Relaxed surfaces of MoO3 (P21/c)

Miller indices refer to the conventional cell with roughly a = 7.2 Å, b = 7.6 Å, c = 10.5 Å, beta = 132.0°. A slab's termination, or an adsorbate's site, needn't be the most stable one. Unless it was free, the lattice is the bulk crystal's, which may come from another functional.

A (001) slab (8 Mo and 24 O atoms), relaxed in r2SCAN+U with the first 4 atoms held:
32
Lattice="7.2003 0 0 0 7.6038 0 0 0 22.4573" pbc="T T F"
O 2.328 7.199 9.949
O 5.344 0.405 10.012
O 5.344 3.686 9.961
O 2.327 3.918 10
O 1.74 0.072 5.902
O 5.873 4.152 5.882
Mo 5.626 4.103 7.529
Mo 1.994 7.372 7.522
O 3.854 0.15 7.641
O 3.772 3.668 7.583
O 2.119 5.606 7.615
O 5.783 1.973 7.781
O 5.455 5.814 7.989
O 0.251 3.957 8.111
O 0.183 7.462 8.144
O 1.908 1.852 8.178
Mo 5.586 0.307 8.333
Mo 2.059 3.604 8.35
Mo 5.614 3.999 11.61
Mo 2.087 7.296 11.628
O 0.29 0.142 11.82
O 0.221 3.645 11.846
O 5.763 5.752 11.785
O 2.217 1.789 11.968
O 1.889 5.63 12.178
O 5.552 1.999 12.346
O 3.818 7.453 12.32
Mo 5.678 0.231 12.439
Mo 2.047 3.499 12.43
O 3.9 3.935 12.378
O 1.798 3.449 14.076
O 5.93 7.532 14.059

A (001) slab with H added as an adsorbate (1 H, 8 Mo and 24 O atoms, net moment 1 μB), relaxed in r2SCAN+U with the first 14 atoms held:
33
Lattice="7.2003 0 0 0 7.6038 0 0 0 22.4573" pbc="T T F"
O 1.74 0.072 5.902
O 5.873 4.152 5.882
Mo 5.626 4.103 7.528
Mo 1.994 7.372 7.521
O 3.854 0.15 7.641
O 3.772 3.668 7.583
O 2.119 5.606 7.615
O 5.783 1.973 7.781
O 5.455 5.814 7.988
O 0.251 3.957 8.11
O 0.183 7.462 8.144
O 1.908 1.852 8.178
Mo 5.586 0.307 8.333
Mo 2.059 3.604 8.35
O 5.381 3.692 9.833
O 2.358 7.336 9.88
O 5.321 0.398 10.023
O 2.301 3.864 10.022
Mo 5.648 4.067 11.488
O 5.899 5.819 11.529
O 0.247 0.234 11.634
Mo 2.077 7.502 11.554
O 2.312 1.721 11.991
O 0.145 3.577 11.956
Mo 5.654 0.187 12.232
O 5.453 1.893 12.188
O 1.87 5.772 12.158
O 4.045 4.021 12.338
O 3.927 7.302 12.273
Mo 2.072 3.707 12.438
O 6.07 7.449 14.011
O 1.926 3.607 14.085
H 6.68 0.393 14.518

A (001) slab with H added as an adsorbate (1 H, 8 Mo and 24 O atoms, net moment 1 μB), relaxed in r2SCAN+U with the first 14 atoms held:
33
Lattice="7.2003 0 0 0 7.6038 0 0 0 22.4573" pbc="T T F"
O 1.74 0.072 5.902
O 5.873 4.152 5.882
Mo 5.626 4.103 7.528
Mo 1.994 7.372 7.521
O 3.854 0.15 7.641
O 3.772 3.668 7.583
O 2.119 5.606 7.615
O 5.783 1.973 7.781
O 5.455 5.814 7.988
O 0.251 3.957 8.11
O 0.183 7.462 8.144
O 1.908 1.852 8.178
Mo 5.586 0.307 8.333
Mo 2.059 3.604 8.35
O 5.363 3.739 9.87
O 2.241 7.263 9.922
O 5.374 0.386 10.035
O 2.326 3.896 10.003
Mo 5.617 4.08 11.525
O 5.757 5.846 11.606
Mo 2.071 7.257 11.636
O 2.234 1.879 11.765
O 0.153 3.668 11.905
O 1.888 5.545 12.074
O 0.412 0.168 12.19
O 5.505 1.964 12.16
Mo 5.621 0.246 12.271
Mo 2.078 3.511 12.369
O 3.967 3.964 12.365
O 3.674 7.488 12.457
O 1.861 3.346 14.017
O 5.767 7.426 14.103
H 6.681 7.42 14.422

A (001) slab with H added as an adsorbate (1 H, 8 Mo and 24 O atoms, net moment 1 μB), relaxed in r2SCAN+U with the first 14 atoms held:
33
Lattice="7.2003 0 0 0 7.6038 0 0 0 22.4573" pbc="T T F"
O 1.74 0.072 5.902
O 5.873 4.152 5.882
Mo 5.626 4.103 7.528
Mo 1.994 7.372 7.521
O 3.854 0.15 7.641
O 3.772 3.668 7.583
O 2.119 5.606 7.615
O 5.783 1.973 7.781
O 5.455 5.814 7.988
O 0.251 3.957 8.11
O 0.183 7.462 8.144
O 1.908 1.852 8.178
Mo 5.586 0.307 8.333
Mo 2.059 3.604 8.35
O 5.318 3.823 9.883
O 2.309 7.265 9.913
O 5.337 0.411 10.01
O 2.34 3.836 10.027
Mo 5.642 4.005 11.548
O 0.25 3.63 11.643
Mo 2.078 7.402 11.605
O 0.224 0.198 11.696
O 5.816 5.718 11.872
O 2.201 1.714 12.123
O 1.838 5.761 12.228
O 3.879 7.438 12.238
O 5.524 2.085 12.313
Mo 2.065 3.58 12.256
O 3.852 3.99 12.285
Mo 5.687 0.293 12.406
O 5.973 0.023 14.03
O 1.667 3.515 14.091
H 1.706 2.623 14.461

A (001) slab with H added as an adsorbate (1 H, 8 Mo and 24 O atoms, net moment 1 μB), relaxed in r2SCAN+U with the first 14 atoms held:
33
Lattice="7.2003 0 0 0 7.6038 0 0 0 22.4573" pbc="T T F"
O 1.74 0.072 5.902
O 5.873 4.152 5.882
Mo 5.626 4.103 7.528
Mo 1.994 7.372 7.521
O 3.854 0.15 7.641
O 3.772 3.668 7.583
O 2.119 5.606 7.615
O 5.783 1.973 7.781
O 5.455 5.814 7.988
O 0.251 3.957 8.11
O 0.183 7.462 8.144
O 1.908 1.852 8.178
Mo 5.586 0.307 8.333
Mo 2.059 3.604 8.35
O 5.369 3.788 9.897
O 2.308 7.274 9.903
O 5.358 0.381 10.018
O 2.294 3.872 10.02
Mo 5.627 4.054 11.566
Mo 2.098 7.381 11.587
O 5.96 5.812 11.729
O 0.366 0.382 11.828
O 0.144 3.5 11.933
O 2.533 1.817 12.023
H 3.509 1.849 12.1
O 1.736 5.719 12.137
O 5.357 1.937 12.221
O 3.965 4.102 12.334
O 3.848 7.3 12.254
Mo 5.707 0.19 12.374
Mo 2.009 3.763 12.5
O 5.954 7.555 14.006
O 1.85 3.672 14.142

A (001) slab with H added as an adsorbate (1 H, 8 Mo and 24 O atoms, net moment 1 μB), relaxed in r2SCAN+U with the first 14 atoms held:
33
Lattice="7.2003 0 0 0 7.6038 0 0 0 22.4573" pbc="T T F"
O 1.74 0.072 5.902
O 5.873 4.152 5.882
Mo 5.626 4.103 7.528
Mo 1.994 7.372 7.521
O 3.854 0.15 7.641
O 3.772 3.668 7.583
O 2.119 5.606 7.615
O 5.783 1.973 7.781
O 5.455 5.814 7.988
O 0.251 3.957 8.11
O 0.183 7.462 8.144
O 1.908 1.852 8.178
Mo 5.586 0.307 8.333
Mo 2.059 3.604 8.35
O 5.363 3.775 9.903
O 2.309 7.328 9.892
O 5.373 0.376 10.023
O 2.303 3.868 10.016
Mo 5.61 3.997 11.57
Mo 2.083 7.35 11.585
O 5.932 5.748 11.784
O 0.378 0.363 11.896
O 0.148 3.478 11.898
O 2.383 1.917 12.005
O 1.724 5.644 12.021
H 4.242 1.981 12.332
O 5.217 2.019 12.283
O 3.893 4.14 12.301
O 3.76 7.362 12.318
Mo 2.028 3.629 12.395
Mo 5.724 0.032 12.461
O 1.836 3.639 14.052
O 5.938 7.467 14.092

A (001) slab (8 Mo and 24 O atoms), relaxed in r2SCAN+U with the first 14 atoms held:
32
Lattice="7.2003 0 0 0 7.6038 0 0 0 22.4573" pbc="T T F"
O 1.74 0.072 5.902
O 5.873 4.152 5.882
Mo 5.626 4.103 7.528
Mo 1.994 7.372 7.521
O 3.854 0.15 7.641
O 3.772 3.668 7.583
O 2.119 5.606 7.615
O 5.783 1.973 7.781
O 5.455 5.814 7.988
O 0.251 3.957 8.11
O 0.183 7.462 8.144
O 1.908 1.852 8.178
Mo 5.586 0.307 8.333
Mo 2.059 3.604 8.35
O 5.353 3.802 9.912
O 2.309 7.24 9.905
O 5.354 0.398 10.018
O 2.322 3.862 10.014
Mo 5.615 4.038 11.58
Mo 2.079 7.323 11.592
O 0.288 0.179 11.804
O 0.216 3.655 11.82
O 5.784 5.778 11.812
O 2.221 1.804 11.981
O 1.875 5.655 12.126
O 5.53 2.032 12.284
O 3.896 3.971 12.336
O 3.814 7.463 12.282
Mo 5.669 0.268 12.413
Mo 2.046 3.522 12.404
O 5.914 0 14.04
O 1.8 3.508 14.052
